Relaxed structures: Fd-3m LaRu2(111) on I4/mcm TiSb2(112)

2 cells of LaRu2(111) on 1 of TiSb2(112), with [10-1] along [11-1]; the film is strained by +2.3% and +0.7% in the plane and −2.1% along its normal. The learned potential PET-MAD placed the film on the substrate, for up to three pairs of terminations. DFT then relaxed up to 6 Å on each side of the interface, with the rest of the substrate held and the rest of the film rigid, and the same atoms of each slab alone.

The interface (12 La, 24 Ru, 20 Sb and 10 Ti atoms), relaxed in r2SCAN+rVV10:
66
Lattice="5.5371 0 0 0 9.4434 0 0 0 38.4" pbc="T T F"
Sb 1.532 5.572 6.946
Sb 1.523 8.592 6.942
Ti 4.372 4.785 7.27
Ti 4.369 9.379 7.267
Sb 5.509 2.358 7.702
Sb 4.329 7.084 8.835
Sb 2.989 0.929 9.526
Sb 2.985 3.789 9.518
Ti 0.246 0.027 9.56
Ti 0.243 4.698 9.563
Sb 1.812 7.083 10.284
Sb 0.231 2.362 11.278
Ti 1.76 0 12.021
Ti 1.76 4.722 12.021
Sb 4.529 5.648 12.021
Sb 4.529 8.517 12.021
Sb 3.306 2.361 12.771
Sb 1.709 7.082 13.782
Sb 0.47 0.919 14.443
Ti 3.226 0.013 14.491
Sb 0.479 3.778 14.482
Ti 3.242 4.686 14.469
Sb 4.772 7.05 15.329
Sb 3.325 2.353 16.303
Ti 4.688 4.651 16.922
Sb 2.1 8.551 16.934
Sb 1.889 5.442 17.041
Ti 4.793 9.434 16.994
Sb 0.452 1.633 19.049
Ru 0.376 4.504 19.12
Ru 3.816 8.971 19.074
Sb 3.837 6.286 19.283
La 3.196 3.112 19.524
La 0.995 7.833 19.725
Ru 2.175 0.797 21.16
Ru 4.676 0.756 21.267
Ru 2.059 5.48 21.261
Ru 0.565 3.011 21.396
Ru 5.025 5.404 21.489
Ru 3.585 7.778 21.557
La 3.382 3.219 22.919
La 0.718 7.981 22.988
Ru 0.668 1.663 23.506
Ru 3.431 6.363 23.567
La 3.461 0.062 24.127
La 0.668 4.724 24.139
Ru 3.467 4.636 25.64
Ru 0.699 9.358 25.64
Ru 2.13 2.329 25.663
Ru 4.802 2.321 25.664
Ru 2.034 7.042 25.664
Ru 4.899 7.05 25.663
La 0.7 4.641 27.242
La 3.469 9.362 27.242
Ru 3.469 3.061 27.944
Ru 0.701 7.783 27.944
La 0.698 1.486 28.274
La 3.467 6.207 28.274
Ru 3.477 1.469 30.005
Ru 2.069 3.863 30.014
Ru 4.887 3.868 30.018
Ru 0.708 6.191 30.005
Ru 2.119 8.59 30.018
Ru 4.837 8.585 30.014
La 0.72 1.486 31.491
La 3.489 6.208 31.491

The strained slab of Fd-3m LaRu2(111) alone (12 La and 24 Ru atoms), relaxed in r2SCAN+rVV10:
36
Lattice="5.5371 0 0 0 9.4434 0 0 0 25.6" pbc="T T F"
La 3.45 3.112 6.847
La 0.684 7.841 6.848
Ru 0.679 4.672 6.866
Ru 3.447 9.395 6.865
Ru 1.939 0.795 8.541
Ru 4.947 0.789 8.543
Ru 0.679 2.947 8.526
Ru 2.181 5.512 8.541
Ru 4.707 5.515 8.538
Ru 3.45 7.67 8.525
La 3.441 3.064 10.233
La 0.675 7.784 10.233
Ru 0.67 1.491 10.957
Ru 3.441 6.212 10.956
La 0.671 4.622 11.302
La 3.441 9.344 11.303
Ru 2.107 2.27 12.947
Ru 4.78 2.262 12.949
Ru 3.445 4.578 12.924
Ru 2.011 6.984 12.949
Ru 4.876 6.992 12.947
Ru 0.676 9.3 12.924
La 0.677 4.582 14.527
La 3.446 9.304 14.527
Ru 3.447 3.003 15.229
Ru 0.678 7.724 15.229
La 0.676 1.427 15.559
La 3.444 6.149 15.559
Ru 3.454 1.411 17.29
Ru 2.046 3.804 17.298
Ru 4.865 3.81 17.303
Ru 0.686 6.132 17.29
Ru 2.096 8.532 17.303
Ru 4.815 8.526 17.298
La 0.698 1.427 18.776
La 3.466 6.149 18.776

The interface (12 La, 24 Ru, 20 Sb and 10 Ti atoms), relaxed in r2SCAN+rVV10:
66
Lattice="5.5371 0 0 0 9.4434 0 0 0 40.32" pbc="T T F"
Sb 1.684 4.616 7.346
Ti 4.495 4.641 7.715
Sb 0.044 2.223 8.083
Sb 4.509 7.08 9.023
Ti 0.26 0.048 9.903
Sb 2.996 0.853 9.858
Sb 3.052 3.728 9.984
Ti 0.27 4.645 10
Sb 1.841 7.092 10.45
Sb 0.253 2.337 11.669
Sb 4.502 8.521 12.338
Ti 1.77 4.754 12.373
Sb 4.536 5.654 12.395
Ti 1.743 9.414 12.374
Sb 3.306 2.361 13.124
Sb 1.728 7.082 14.076
Ti 3.235 0.038 14.816
Sb 0.465 0.929 14.814
Sb 0.477 3.812 14.848
Ti 3.239 4.699 14.847
Sb 4.755 7.082 15.507
Sb 3.167 2.337 16.815
Ti 4.761 9.398 17.244
Ti 4.641 4.749 17.322
Sb 1.911 5.629 17.329
Sb 1.997 8.592 17.267
Sb 0.523 2.365 18.183
Sb 4.62 7.109 18.83
Sb 2.868 4.453 20.374
La 1.78 7.833 20.542
Ti 0.097 4.489 20.557
Ru 1.34 2.299 20.71
La 4.217 1.048 20.878
Ru 4.615 6.777 21.372
Ru 5.527 3.087 22.725
Ru 1.523 0.785 22.754
Ru 2.737 2.971 22.84
Ru 4.009 5.075 22.923
Ru 0.101 8.294 23.017
Ru 3.041 8.119 23.104
La 1.319 5.571 24.065
La 4.234 0.929 24.554
Ru 4.175 4.047 25.176
Ru 1.428 8.638 25.202
La 1.437 2.43 25.592
La 4.183 7.063 25.608
Ru 0.02 0 27.196
Ru 2.885 0.009 27.194
Ru 4.223 2.316 27.171
Ru 0.116 4.73 27.194
Ru 2.789 4.722 27.196
Ru 1.454 7.038 27.171
La 1.455 2.321 28.774
La 4.223 7.042 28.774
Ru 4.224 0.741 29.475
Ru 1.456 5.463 29.475
La 4.222 3.887 29.806
La 1.453 8.609 29.806
Ru 0.105 1.548 31.55
Ru 2.824 1.543 31.545
Ru 1.463 3.871 31.537
Ru 0.055 6.265 31.545
Ru 2.874 6.27 31.55
Ru 4.232 8.592 31.537
La 4.244 3.888 33.022
La 1.475 8.609 33.022

The interface (12 La, 24 Ru, 20 Sb and 10 Ti atoms), relaxed in r2SCAN+rVV10:
66
Lattice="5.5371 0 0 0 9.4434 0 0 0 38.4" pbc="T T F"
Sb 3.29 2.363 6.72
Sb 1.455 5.618 7.36
Sb 1.446 8.542 7.357
Ti 4.294 4.76 7.634
Ti 4.29 9.406 7.635
Sb 0.391 2.358 8.083
Sb 4.293 7.084 9.204
Ti 0.256 0.022 9.973
Sb 3.008 0.921 9.973
Sb 3.004 3.798 9.965
Ti 0.252 4.703 9.975
Sb 1.796 7.083 10.678
Sb 0.228 2.362 11.677
Ti 1.76 0 12.431
Ti 1.76 4.722 12.431
Sb 4.529 5.648 12.431
Sb 4.529 8.517 12.431
Sb 3.3 2.371 13.165
Sb 1.684 7.091 14.194
Sb 0.475 0.938 14.844
Ti 3.224 0.007 14.871
Sb 0.492 3.793 14.854
Ti 3.241 4.717 14.873
Sb 4.775 7.083 15.795
Sb 3.285 2.394 16.653
Ti 4.695 0.118 17.286
Ti 4.833 4.614 17.343
Sb 2.081 8.578 17.389
Sb 2.097 5.486 17.593
Ru 0.398 4.334 19.396
Sb 0.342 1.521 19.506
Ru 3.511 9.4 19.504
La 0.152 7.503 19.618
La 3.127 3.266 19.913
Ru 1.588 5.59 21.523
Ru 4.589 5.556 21.534
Ru 1.832 0.742 21.565
Ru 3.069 7.609 21.551
Ru 4.389 0.809 21.728
Ru 0.427 3.051 21.768
La 0.348 8.014 23.129
La 3.157 3.357 23.223
Ru 0.39 1.732 23.858
Ru 3.1 6.522 23.853
La 0.36 4.902 24.333
La 3.134 0.095 24.36
Ru 0.38 0.035 25.893
Ru 1.811 2.449 25.916
Ru 4.484 2.441 25.918
Ru 3.149 4.757 25.893
Ru 1.715 7.162 25.918
Ru 4.58 7.171 25.916
La 3.15 0.039 27.496
La 0.381 4.761 27.496
Ru 3.151 3.182 28.198
Ru 0.382 7.903 28.198
La 0.38 1.606 28.528
La 3.148 6.328 28.528
Ru 3.158 1.589 30.259
Ru 1.75 3.983 30.267
Ru 4.569 3.989 30.272
Ru 0.39 6.311 30.259
Ru 1.8 8.71 30.272
Ru 4.519 8.705 30.267
La 0.401 1.606 31.744
La 3.17 6.328 31.744
